Relaxed surfaces of CaNi2Sn (P63/mmc)

Miller indices refer to the conventional cell with roughly a = 4.3 Å, c = 8.6 Å. A slab's termination, or an adsorbate's site, needn't be the most stable one. Unless it was free, the lattice is the bulk crystal's, which may come from another functional.

A (0001) slab (4 Ca, 8 Ni and 4 Sn atoms), relaxed in r2SCAN with the first 8 atoms held:
16
Lattice="4.3141 0 0 -2.1571 3.7361 0 0 0 32.4927" pbc="T T F"
Ni 0 2.491 12.401
Sn 0 0 12.755
Ni 2.157 1.245 13.109
Ca 0 2.491 15.201
Ni 2.157 1.245 17.292
Sn 0 0 17.646
Ni 0 2.491 18
Ca 2.157 1.245 20.092
Sn 0 0 7.701
Ni 2.157 1.245 7.68
Ni 0 2.491 8.064
Ca 2.157 1.245 10.302
Ni 0 2.491 22.064
Sn 0 0 22.482
Ni 2.157 1.245 22.967
Ca 0 2.491 24.709

A (0001) slab (8 Ca, 16 Ni and 8 Sn atoms), relaxed in r2SCAN:
32
Lattice="4.3141 0 0 0 7.4723 0 0 0 34.584" pbc="T T F"
Ca 2.157 1.118 7.912
Ni 0 2.446 9.536
Sn 2.157 3.74 9.801
Ni 2.157 6.25 9.755
Ni 0 4.962 10.114
Sn 0 7.466 10.081
Ni 2.157 1.274 10.493
Ca 0 2.576 12.39
Ca 2.157 6.175 12.446
Ni 2.157 1.263 14.459
Ni 0 4.996 14.523
Sn 0 0.019 14.822
Sn 2.157 3.748 14.87
Ni 0 2.503 15.197
Ni 2.157 6.246 15.217
Ca 2.157 1.261 17.271
Ca 0 4.997 17.313
Ni 0 2.509 19.367
Ni 2.157 6.239 19.387
Sn 0 0.012 19.714
Sn 2.157 3.755 19.762
Ni 2.157 1.259 20.061
Ni 0 4.999 20.125
Ca 0 2.439 22.138
Ca 2.157 6.312 22.194
Ni 0 5.01 24.091
Ni 2.157 1.226 24.47
Sn 2.157 3.73 24.503
Sn 0 0.004 24.783
Ni 0 2.514 24.829
Ni 2.157 6.182 25.048
Ca 0 4.854 26.672
